Relaxed point defects in Ba3In2O6 (I4/mmm)

Each is one defect in a periodic cell, named by the atoms that it adds and removes. Nearby atoms may have rearranged, and its site needn't be the most stable one. Unless it was free, the lattice is the bulk crystal's, which may come from another functional.

Ba in place of one O atom (Ba28In18O53, charge +3, atomic moments summing to 0.7 μB), loosely relaxed in r2SCAN:
99
Lattice="12.6078 0 0 0 12.6078 0 6.3039 6.3039 10.8264" pbc="T T T"
Ba 12.605 4.205 0.001
Ba 12.606 8.404 0.004
Ba 4.295 12.609 0.035
Ba 8.54 4.184 0.132
Ba 8.54 8.424 0.134
Ba 8.364 12.608 0.058
O 2.128 4.2 1.747
O 6.34 4.166 1.737
O 12.611 6.305 1.748
O 2.13 8.403 1.749
O 6.341 8.439 1.736
O 12.644 2.093 1.757
O 4.177 6.302 1.795
O 4.241 10.495 1.843
O 12.645 10.512 1.761
O 2.139 12.606 1.761
O 10.525 12.607 1.839
O 4.24 2.111 1.853
O 10.541 4.175 1.945
O 8.459 6.304 1.903
O 6.343 12.606 1.908
O 8.462 2.106 2.006
In 6.283 6.302 2.01
O 10.539 8.433 1.952
O 8.461 10.503 2.006
In 2.153 2.119 2.166
In 2.096 6.302 2.165
In 2.156 10.485 2.163
In 6.329 2.101 2.268
In 10.562 2.083 2.325
In 10.564 6.304 2.292
In 6.328 10.504 2.266
In 10.561 10.525 2.328
Ba 12.818 12.609 3.533
Ba 4.218 4.24 3.927
Ba 8.286 4.343 3.919
Ba 8.284 8.269 3.918
Ba 4.219 8.37 3.925
Ba 12.691 4.194 3.963
Ba 12.692 8.415 3.962
Ba 4.218 12.61 3.969
Ba 8.413 12.61 3.961
O 6.282 6.305 4.147
O 14.705 6.303 4.244
O 6.316 10.443 4.348
O 14.685 10.549 4.259
O 14.68 14.671 4.262
O 6.321 14.774 4.349
O 10.49 6.3 4.353
O 10.827 10.759 4.412
O 10.831 14.463 4.409
O 12.535 4.358 6.508
O 12.534 8.246 6.506
O 8.922 12.611 6.534
Ba 11.476 12.61 6.469
O 4.096 4.188 6.559
O 8.259 4.425 6.617
O 8.259 8.181 6.615
O 4.095 8.417 6.557
O 4.082 12.61 6.559
Ba 6.206 6.303 6.807
Ba 14.629 6.302 6.824
Ba 10.161 9.844 6.768
Ba 10.162 15.372 6.764
Ba 10.556 6.303 6.912
Ba 6.227 10.424 6.921
Ba 14.853 10.456 6.856
Ba 6.227 14.789 6.922
Ba 14.851 14.758 6.857
O 12.515 10.753 8.234
O 12.512 14.461 8.237
In 12.613 8.448 8.564
In 16.734 8.381 8.644
In 8.469 12.609 8.573
In 16.838 12.609 8.633
In 12.612 16.77 8.567
In 16.734 16.834 8.646
In 8.31 8.311 8.731
In 8.31 16.906 8.733
O 6.37 12.609 8.837
O 8.371 10.433 8.916
O 8.373 14.785 8.918
O 12.664 6.305 9
O 16.657 6.304 9.032
O 6.218 8.353 9.006
O 10.526 8.405 9.023
O 16.841 10.496 8.999
O 16.841 14.721 9.006
O 10.526 16.811 9.025
O 6.219 16.862 9.006
O 14.631 8.542 9.12
O 10.491 12.604 9.129
O 14.63 16.674 9.122
O 8.431 6.305 9.247
O 14.793 12.61 9.188
In 12.685 12.606 9.344
Ba 18.823 6.302 10.806
Ba 10.471 10.478 10.822
Ba 10.472 14.734 10.82

Ba in place of one In atom (Ba28In17O54, charge -1), loosely relaxed in r2SCAN:
99
Lattice="12.6078 0 0 0 12.6078 0 6.3039 6.3039 10.8264" pbc="T T T"
Ba 4.135 4.129 0.002
Ba 4.131 8.478 0.007
Ba 12.609 12.609 0.013
O 4.192 2.074 1.834
O 8.415 2.079 1.803
O 2.078 4.188 1.825
O 6.301 4.199 1.827
O 10.529 4.193 1.809
O 4.198 6.304 1.846
O 8.409 6.304 1.819
O 12.61 6.302 1.782
O 2.075 8.417 1.834
O 6.302 8.41 1.84
O 10.532 8.412 1.814
O 4.191 10.534 1.833
O 8.415 10.528 1.804
O 6.304 12.608 1.78
O 12.606 2.103 1.858
O 12.606 10.507 1.857
O 2.101 12.608 1.852
O 10.504 12.607 1.857
In 2.096 2.095 2.241
In 6.307 2.098 2.172
In 10.506 2.1 2.226
In 2.098 6.302 2.177
In 6.304 6.304 2.166
In 10.511 6.302 2.171
In 2.096 10.512 2.241
In 6.306 10.511 2.173
In 10.506 10.506 2.228
Ba 4.219 4.22 3.915
Ba 8.387 4.218 3.914
Ba 12.606 4.226 3.95
Ba 4.217 8.39 3.917
Ba 8.391 8.387 3.914
Ba 12.601 8.377 3.949
Ba 8.377 12.609 3.949
Ba 12.601 12.608 3.934
Ba 4.232 12.605 3.951
O 6.309 6.297 4.248
O 10.519 6.298 4.253
O 14.688 6.299 4.26
O 6.315 10.523 4.256
O 10.451 10.455 4.303
O 14.746 10.468 4.317
O 6.314 14.697 4.254
O 14.747 14.743 4.318
O 10.452 14.757 4.302
O 12.534 12.587 6.412
O 4.254 4.24 6.486
O 12.603 4.212 6.528
O 8.359 4.258 6.483
O 8.348 8.342 6.482
O 4.257 8.357 6.486
O 12.609 8.38 6.527
O 4.234 12.616 6.527
O 8.394 12.61 6.529
Ba 6.305 6.303 6.805
Ba 10.468 6.306 6.834
Ba 14.75 6.305 6.838
Ba 6.303 10.472 6.835
Ba 6.311 14.747 6.835
Ba 10.473 10.468 6.86
Ba 14.746 10.469 6.878
Ba 10.462 14.75 6.858
Ba 14.749 14.751 6.883
In 12.605 8.325 8.617
In 8.371 8.368 8.575
In 16.847 8.371 8.58
In 8.328 12.608 8.619
In 16.892 12.609 8.616
In 8.371 16.846 8.577
In 16.848 16.846 8.582
In 12.605 16.885 8.618
Ba 12.589 12.617 8.797
O 10.452 8.341 8.897
O 14.762 8.348 8.885
O 8.346 10.451 8.877
O 16.87 10.454 8.896
O 8.345 14.764 8.886
O 16.874 14.764 8.9
O 10.452 16.873 8.897
O 14.763 16.868 8.878
O 8.37 6.304 9.048
O 16.846 6.304 9.048
O 6.304 8.371 9.049
O 6.305 16.848 9.049
O 12.609 6.302 9.118
O 6.305 12.605 9.125
O 12.605 10.227 9.308
O 14.98 12.61 9.277
O 12.605 14.996 9.339
O 10.209 12.607 9.362
Ba 10.474 6.303 10.809
Ba 14.741 6.303 10.803
Ba 14.772 10.447 10.815
Ba 6.308 10.474 10.807
Ba 6.308 14.742 10.807
Ba 14.776 14.769 10.819

In in place of one O atom (Ba27In19O53, charge +1), loosely relaxed in r2SCAN:
99
Lattice="12.6078 0 0 0 12.6078 0 6.3039 6.3039 10.8264" pbc="T T T"
Ba 4.145 4.141 0.032
Ba 8.462 4.139 0.032
Ba 4.138 8.474 0.036
Ba 8.472 8.472 0.035
O 4.195 2.099 1.788
O 8.412 2.1 1.783
O 12.607 2.088 1.828
O 6.301 4.144 1.819
O 2.1 4.195 1.783
O 10.506 4.194 1.778
O 4.142 6.305 1.802
O 8.464 6.305 1.813
O 12.609 6.3 1.829
O 2.096 8.414 1.794
O 10.509 8.412 1.797
O 6.306 8.469 1.807
O 4.193 10.511 1.795
O 8.416 10.512 1.786
O 12.606 10.525 1.818
O 2.083 12.61 1.823
O 6.303 12.606 1.818
O 10.521 12.611 1.824
In 6.303 6.305 2.013
In 2.107 2.11 2.205
In 6.303 2.081 2.213
In 10.499 2.108 2.207
In 2.082 6.303 2.215
In 10.525 6.302 2.214
In 2.106 10.502 2.206
In 6.304 10.528 2.217
In 10.501 10.503 2.206
Ba 12.605 12.612 3.753
Ba 4.241 4.244 3.912
Ba 8.363 4.244 3.917
Ba 4.246 8.363 3.908
Ba 8.358 8.363 3.914
Ba 12.605 4.193 3.956
Ba 12.602 8.411 3.95
Ba 4.197 12.61 3.952
Ba 8.408 12.61 3.954
O 6.298 6.306 4.15
O 10.504 6.286 4.291
O 14.722 6.295 4.292
O 6.317 10.5 4.293
O 10.518 10.515 4.286
O 14.688 10.519 4.286
O 6.307 14.699 4.289
O 10.508 14.707 4.288
O 14.706 14.698 4.286
O 12.618 4.283 6.524
O 12.609 8.302 6.517
O 4.23 8.386 6.549
O 4.301 12.6 6.518
O 8.322 12.608 6.519
O 4.234 4.225 6.553
O 8.375 4.226 6.553
O 8.383 8.378 6.553
Ba 6.304 6.307 6.791
Ba 10.324 10.329 6.848
Ba 14.894 10.331 6.85
Ba 10.537 6.307 6.856
Ba 14.681 6.308 6.857
Ba 6.305 10.539 6.855
Ba 6.305 14.684 6.854
Ba 10.329 14.889 6.857
Ba 14.885 14.889 6.853
In 12.607 12.595 7.27
In 8.38 8.382 8.641
In 12.608 8.433 8.586
In 16.836 8.382 8.639
O 12.606 10.625 8.647
In 8.434 12.61 8.59
In 16.78 12.608 8.588
In 8.377 16.838 8.642
In 12.61 16.782 8.596
In 16.838 16.835 8.642
O 10.628 12.609 8.668
O 14.584 12.611 8.657
O 12.607 14.596 8.686
O 8.409 6.306 9.042
O 12.609 6.301 9.016
O 16.807 6.306 9.036
O 6.304 8.414 9.039
O 10.511 8.423 9.005
O 14.705 8.425 9
O 8.427 10.512 9.002
O 16.788 10.512 9.009
O 6.304 12.607 9.014
O 8.423 14.707 9.008
O 16.794 14.702 9.007
O 10.507 16.796 9.001
O 14.712 16.794 9.005
O 6.303 16.804 9.053
In 12.606 12.617 9.896
Ba 6.303 6.306 10.806
Ba 10.521 6.304 10.817
Ba 14.695 6.306 10.813
Ba 6.304 10.523 10.814
Ba 6.302 14.694 10.82

In in place of one O atom (Ba27In19O53, charge +3), relaxed in r2SCAN:
99
Lattice="12.6078 0 0 0 12.6078 0 6.3039 6.3039 10.8264" pbc="T T T"
Ba 4.231 4.214 0.008
Ba 12.591 4.236 0.006
Ba 4.231 8.393 0.008
Ba 12.591 8.372 0.007
Ba 4.242 12.609 0.032
Ba 8.439 12.607 0.026
O 4.24 2.132 1.829
O 12.639 2.098 1.82
O 2.107 4.229 1.759
O 6.343 4.214 1.791
O 8.443 6.303 1.802
O 12.593 6.304 1.826
O 2.108 8.378 1.763
O 6.344 8.394 1.796
O 4.24 10.476 1.826
O 12.639 10.507 1.819
O 2.151 12.608 1.751
O 6.327 12.608 1.836
O 10.543 12.609 1.808
O 8.441 2.106 1.896
O 4.22 6.303 1.86
O 8.442 10.503 1.9
O 10.521 4.155 2.017
O 10.521 8.453 2.023
In 2.161 2.155 2.139
In 2.162 10.454 2.14
In 6.322 2.126 2.199
In 2.12 6.303 2.188
In 6.309 6.303 2.181
In 6.322 10.483 2.2
In 10.536 2.061 2.293
In 10.519 6.305 2.291
In 10.537 10.549 2.295
Ba 12.95 12.608 3.575
Ba 4.231 12.608 3.939
Ba 8.216 12.608 3.856
Ba 4.222 4.207 3.955
Ba 12.683 4.231 3.97
Ba 8.344 4.264 3.964
Ba 8.344 8.345 3.963
Ba 4.221 8.399 3.954
Ba 12.684 8.376 3.969
O 14.718 10.514 4.236
O 14.716 14.703 4.236
O 6.36 6.302 4.27
O 14.684 6.301 4.273
O 6.328 10.5 4.288
O 6.329 14.717 4.287
O 10.471 6.302 4.359
O 10.63 10.887 4.428
O 10.633 14.33 4.426
In 10.879 12.609 5.729
O 4.216 12.612 6.489
O 8.859 12.61 6.479
O 4.177 4.113 6.566
O 8.355 4.299 6.62
O 12.596 4.282 6.581
O 8.356 8.307 6.62
O 12.595 8.325 6.581
O 4.178 8.491 6.564
Ba 6.289 6.304 6.867
Ba 10.51 6.305 6.917
Ba 14.702 6.305 6.872
Ba 14.779 10.426 6.857
Ba 6.268 10.461 6.885
Ba 6.268 14.756 6.885
Ba 14.778 14.791 6.855
Ba 10.384 9.983 7.022
Ba 10.384 15.237 7.023
In 12.471 12.608 8.413
In 16.791 8.411 8.648
In 8.482 12.608 8.578
In 16.794 12.608 8.552
In 16.791 16.803 8.65
In 8.329 8.353 8.728
In 12.648 8.374 8.673
O 14.588 12.608 8.71
In 12.648 16.84 8.673
In 8.329 16.861 8.73
O 6.375 12.607 8.803
O 12.567 10.505 8.864
O 12.565 14.71 8.865
O 16.789 6.303 8.95
O 8.414 10.475 8.961
O 16.793 10.556 9.045
O 8.416 14.74 8.967
O 8.355 6.303 9.129
O 12.671 6.303 9.077
O 10.498 8.34 9.06
O 6.248 8.429 9.065
O 14.724 8.44 9.085
O 16.794 14.659 9.053
O 6.248 16.784 9.065
O 14.723 16.774 9.087
O 10.498 16.877 9.059
O 10.497 12.606 9.169
Ba 18.855 6.303 10.794
Ba 14.712 10.539 10.821
Ba 14.711 14.675 10.823

In in place of one O atom (Ba27In19O53, charge +5), relaxed in r2SCAN:
99
Lattice="12.6078 0 0 0 12.6078 0 6.3039 6.3039 10.8264" pbc="T T T"
Ba 4.189 12.608 0.033
Ba 8.41 12.607 0.03
Ba 12.593 12.608 0.038
Ba 4.19 4.189 0.133
Ba 8.441 4.23 0.069
Ba 12.559 4.227 0.077
Ba 4.191 8.419 0.132
Ba 8.441 8.378 0.069
Ba 12.559 8.38 0.079
O 4.189 2.159 1.765
O 2.065 4.228 1.829
O 6.321 4.234 1.81
O 4.19 6.306 1.837
O 2.064 8.378 1.824
O 6.322 8.373 1.809
O 4.189 10.449 1.765
O 2.142 12.607 1.836
O 6.233 12.607 1.825
O 10.488 12.608 1.848
O 8.378 2.086 1.883
O 12.609 2.078 1.897
O 8.432 6.304 1.868
O 12.565 6.303 1.869
O 8.379 10.521 1.883
O 12.608 10.529 1.895
O 10.496 4.147 2.01
O 10.497 8.461 2.02
In 2.121 2.15 2.188
In 6.259 2.157 2.176
In 2.085 6.304 2.237
In 6.3 6.304 2.236
In 2.121 10.457 2.185
In 6.259 10.451 2.175
In 10.494 2.052 2.269
In 10.498 6.304 2.335
In 10.494 10.557 2.272
Ba 7.964 12.607 3.75
Ba 13.012 12.606 3.788
Ba 4.192 12.607 3.948
Ba 4.196 4.229 4.005
Ba 8.343 4.233 3.995
Ba 12.657 4.241 3.998
Ba 4.196 8.379 4.005
Ba 8.34 8.376 3.994
Ba 12.659 8.367 3.997
O 6.313 6.305 4.317
O 14.674 6.305 4.32
O 6.247 10.492 4.265
O 14.742 10.512 4.277
O 6.246 14.719 4.266
O 14.743 14.702 4.279
O 10.511 6.298 4.4
O 10.483 10.79 4.404
O 10.48 14.431 4.403
In 10.455 12.611 5.368
O 4.229 12.607 6.503
O 8.714 12.608 6.484
O 12.175 12.61 6.516
O 4.201 4.159 6.614
O 8.39 4.201 6.635
O 12.619 4.198 6.641
O 8.392 8.406 6.635
O 12.617 8.408 6.641
O 4.199 8.451 6.615
Ba 6.222 10.414 6.848
Ba 6.223 14.801 6.849
Ba 6.307 6.304 6.906
Ba 10.503 6.305 6.947
Ba 14.704 6.304 6.909
Ba 14.802 10.403 6.862
Ba 14.802 14.812 6.863
Ba 10.516 10.052 7.009
Ba 10.515 15.165 7.01
In 8.284 12.607 8.547
In 12.715 12.608 8.551
In 16.816 12.608 8.568
In 8.373 8.389 8.72
In 12.635 8.386 8.729
In 16.812 8.412 8.701
In 8.373 16.827 8.719
In 12.636 16.829 8.728
In 16.813 16.805 8.7
O 6.284 12.61 8.934
O 14.726 12.606 8.861
O 16.812 6.304 9.036
O 8.627 10.636 9.002
O 12.39 10.635 9.023
O 8.629 14.577 9.002
O 12.393 14.582 9.021
O 8.365 6.304 9.067
O 12.637 6.303 9.07
O 10.505 8.383 9.081
O 6.321 8.482 9.098
O 14.69 8.478 9.099
O 16.808 10.519 9.052
O 16.805 14.698 9.053
O 6.322 16.729 9.101
O 14.691 16.738 9.098
O 10.504 16.833 9.078

In in place of one O atom (Ba27In19O53, charge +2, atomic moments summing to 0.8 μB), loosely relaxed in r2SCAN:
99
Lattice="12.6078 0 0 0 12.6078 0 6.3039 6.3039 10.8264" pbc="T T T"
Ba 4.126 4.123 0.031
Ba 8.481 4.122 0.031
Ba 4.119 8.491 0.033
Ba 8.489 8.488 0.033
O 6.305 4.174 1.742
O 4.173 6.307 1.725
O 8.434 6.305 1.731
O 6.306 8.439 1.732
O 4.198 2.1 1.796
O 8.409 2.1 1.797
O 12.607 2.089 1.83
O 2.101 4.197 1.795
O 10.506 4.197 1.792
O 2.096 8.41 1.801
O 10.51 8.409 1.805
O 4.196 10.51 1.802
O 8.413 10.512 1.798
O 12.607 10.521 1.822
O 2.086 12.608 1.825
O 6.302 12.608 1.837
O 10.521 12.61 1.826
O 12.608 6.301 1.851
In 6.303 6.305 2.078
In 2.106 2.106 2.207
In 6.303 2.095 2.207
In 10.501 2.107 2.211
In 2.097 6.303 2.206
In 10.511 6.302 2.208
In 2.104 10.502 2.211
In 6.304 10.516 2.205
In 10.502 10.504 2.211
Ba 12.609 12.61 3.739
Ba 4.236 4.239 3.928
Ba 8.37 4.233 3.931
Ba 12.605 4.189 3.947
Ba 4.233 8.37 3.928
Ba 8.374 8.373 3.929
Ba 12.604 8.416 3.945
Ba 4.191 12.609 3.946
Ba 8.412 12.608 3.948
O 6.3 6.307 4.181
O 10.448 6.291 4.283
O 14.769 6.298 4.28
O 6.309 10.457 4.279
O 10.516 10.513 4.289
O 14.695 10.512 4.289
O 6.302 14.748 4.282
O 10.51 14.704 4.29
O 14.707 14.703 4.286
O 12.616 4.24 6.529
O 12.611 8.356 6.525
O 4.248 12.604 6.529
O 8.369 12.611 6.529
O 4.225 4.216 6.555
O 8.383 4.218 6.555
O 4.226 8.391 6.554
O 8.386 8.384 6.556
Ba 6.302 6.302 6.806
Ba 10.315 10.319 6.841
Ba 14.902 10.319 6.841
Ba 10.321 14.898 6.847
Ba 14.892 14.9 6.842
Ba 10.529 6.308 6.858
Ba 14.691 6.306 6.857
Ba 6.305 10.534 6.857
Ba 6.307 14.69 6.858
In 12.611 12.602 7.225
In 8.379 8.38 8.642
In 12.609 8.429 8.595
In 16.837 8.381 8.642
In 8.429 12.61 8.6
In 16.784 12.609 8.599
In 8.377 16.838 8.642
In 12.61 16.787 8.601
In 16.838 16.837 8.643
O 12.606 10.657 8.712
O 10.657 12.609 8.72
O 14.555 12.61 8.714
O 12.606 14.565 8.733
O 8.412 6.305 9.037
O 12.61 6.303 9.008
O 16.803 6.306 9.034
O 6.304 8.417 9.037
O 10.515 8.422 8.997
O 14.702 8.424 8.996
O 8.424 10.515 8.997
O 16.791 10.516 9.003
O 6.304 12.608 9.008
O 8.423 14.703 9.002
O 16.793 14.7 8.999
O 6.303 16.8 9.047
O 10.512 16.796 8.995
O 14.706 16.794 9
In 12.605 12.613 9.821
Ba 6.303 6.305 10.806
Ba 10.522 6.303 10.818
Ba 14.694 6.305 10.819
Ba 6.304 10.524 10.82
Ba 6.304 14.693 10.822

In in place of one Ba atom (Ba26In19O54, charge +1), relaxed in r2SCAN:
99
Lattice="12.6078 0 0 0 12.6078 0 6.3039 6.3039 10.8264" pbc="T T T"
Ba 0 4.216 0.002
Ba 8.418 8.419 0.003
Ba 8.393 12.606 0
O 12.604 1.947 1.515
O 12.601 10.68 1.484
O 1.913 12.612 1.455
O 10.678 12.613 1.496
O 4.178 2.068 1.841
O 8.423 2.073 1.849
O 6.3 4.192 1.798
O 10.53 4.184 1.846
O 4.19 6.308 1.799
O 8.412 6.307 1.798
O 12.606 6.304 1.841
O 2.068 8.431 1.849
O 6.298 8.419 1.806
O 10.535 8.427 1.849
O 4.173 10.543 1.841
O 6.302 12.61 1.831
O 2.076 4.183 1.852
O 8.422 10.537 1.85
In 2.051 2.05 2.118
In 10.553 2.055 2.127
In 2.044 10.565 2.118
In 10.554 10.559 2.121
In 6.3 2.096 2.211
In 2.094 6.307 2.211
In 6.302 6.304 2.191
In 10.51 6.305 2.215
In 6.297 10.517 2.21
Ba 4.199 4.198 3.953
Ba 8.41 4.196 3.956
Ba 12.607 4.197 3.954
Ba 4.194 8.413 3.956
Ba 8.413 8.415 3.954
Ba 12.609 8.412 3.957
Ba 4.2 12.61 3.96
Ba 8.408 12.609 3.956
Ba 12.607 12.618 3.983
O 10.591 10.593 4.215
O 14.624 10.604 4.213
O 10.579 14.633 4.221
O 14.639 14.621 4.214
O 6.304 6.305 4.264
O 10.496 6.307 4.296
O 14.721 6.307 4.293
O 6.297 10.501 4.292
O 6.296 14.719 4.293
O 12.615 4.187 6.528
O 12.614 8.418 6.528
O 4.187 12.604 6.531
O 8.416 12.606 6.53
O 4.276 4.28 6.604
O 8.327 4.263 6.601
O 4.291 8.321 6.611
O 8.314 8.336 6.602
O 12.607 12.608 6.561
Ba 6.306 6.295 6.844
Ba 10.498 6.303 6.869
Ba 14.714 6.304 6.865
Ba 6.303 10.505 6.865
Ba 10.498 10.498 6.864
Ba 14.715 10.499 6.867
Ba 6.3 14.712 6.866
Ba 10.503 14.714 6.866
Ba 14.713 14.712 6.865
In 12.611 8.4 8.609
In 8.399 12.608 8.611
In 12.609 12.608 8.634
In 16.816 12.606 8.613
In 12.612 16.813 8.61
In 8.354 8.357 8.697
In 16.864 8.352 8.705
In 8.358 16.855 8.696
In 16.862 16.859 8.7
O 12.607 6.304 8.975
O 10.487 8.382 8.97
O 14.734 8.373 8.982
O 8.372 10.486 8.981
O 12.611 10.496 9.024
O 16.845 10.483 8.98
O 6.303 12.611 8.981
O 10.497 12.606 9.025
O 14.721 12.606 9.024
O 8.378 14.729 8.983
O 12.613 14.718 9.03
O 16.836 14.73 8.977
O 10.49 16.835 8.974
O 14.733 16.841 8.98
O 8.247 6.302 9.291
O 16.987 6.301 9.338
O 6.307 16.979 9.321
O 6.308 8.221 9.353
In 6.301 6.303 10.823
Ba 10.514 6.305 10.815
Ba 10.494 10.493 10.824
Ba 14.722 10.495 10.824
Ba 6.302 14.699 10.824
Ba 10.492 14.723 10.825

In in place of one Ba atom (Ba26In19O54, charge -1), relaxed in r2SCAN:
99
Lattice="12.6078 0 0 0 12.6078 0 6.3039 6.3039 10.8264" pbc="T T T"
Ba 4.188 4.186 0.02
Ba 8.42 4.19 0.015
Ba 4.189 8.42 0.022
Ba 8.42 8.419 0.021
Ba 12.612 12.604 0.025
O 12.609 2.159 1.679
O 12.607 10.439 1.697
O 2.167 12.605 1.692
O 10.446 12.604 1.686
O 4.19 2.102 1.843
O 8.418 2.102 1.841
O 2.1 4.192 1.829
O 6.307 4.197 1.793
O 10.508 4.19 1.831
O 4.202 6.3 1.803
O 8.407 6.3 1.802
O 12.608 6.306 1.785
O 2.102 8.412 1.831
O 6.305 8.402 1.813
O 10.505 8.413 1.836
O 4.195 10.506 1.825
O 8.411 10.506 1.824
O 6.302 12.61 1.783
In 2.045 2.046 2.241
In 10.564 2.045 2.236
In 6.304 2.097 2.205
In 2.099 6.302 2.204
In 6.304 6.298 2.219
In 10.511 6.301 2.207
In 6.303 10.51 2.204
In 2.047 10.56 2.249
In 10.56 10.561 2.248
Ba 4.183 4.183 3.94
Ba 8.431 4.182 3.943
Ba 12.611 4.194 3.949
Ba 4.183 8.422 3.938
Ba 8.43 8.428 3.939
Ba 12.613 8.42 3.945
Ba 4.196 12.605 3.949
Ba 8.413 12.601 3.946
O 6.311 6.283 4.289
O 10.535 6.305 4.287
O 14.676 6.305 4.285
O 10.379 10.408 4.304
O 14.845 10.386 4.304
O 6.304 10.544 4.284
In 12.584 12.674 4.34
O 6.303 14.689 4.285
O 10.447 14.788 4.303
O 14.78 14.812 4.305
O 4.191 4.19 6.535
O 8.416 4.19 6.541
O 12.607 4.179 6.536
O 4.205 8.406 6.538
O 8.404 8.406 6.535
O 12.606 8.431 6.531
O 4.169 12.614 6.536
O 8.439 12.614 6.534
O 12.603 12.618 6.555
Ba 6.301 6.303 6.852
Ba 10.503 6.304 6.861
Ba 14.716 6.301 6.861
Ba 6.305 10.504 6.862
Ba 10.503 10.5 6.855
Ba 14.708 10.505 6.852
Ba 6.301 14.708 6.859
Ba 10.5 14.72 6.866
Ba 14.713 14.717 6.864
In 8.403 8.403 8.614
In 12.61 8.416 8.609
In 16.816 8.401 8.617
In 8.415 12.61 8.612
In 16.801 12.609 8.613
In 8.403 16.814 8.62
In 12.609 16.802 8.614
In 16.811 16.812 8.615
In 12.607 12.611 8.655
O 12.611 6.306 8.942
O 6.305 12.608 8.942
O 8.412 6.305 8.983
O 16.805 6.302 8.985
O 6.307 8.412 8.989
O 10.508 8.408 9.003
O 14.711 8.409 9.003
O 8.411 10.509 8.998
O 12.609 10.511 9.019
O 16.808 10.508 8.999
O 10.509 12.607 9.03
O 14.706 12.608 9.022
O 8.408 14.71 9.01
O 12.609 14.708 9.03
O 16.808 14.709 9.008
O 6.304 16.802 8.976
O 10.509 16.809 9.007
O 14.708 16.806 9.004
Ba 10.513 6.307 10.82
Ba 14.702 6.304 10.82
Ba 6.304 10.515 10.819
Ba 6.303 14.704 10.821
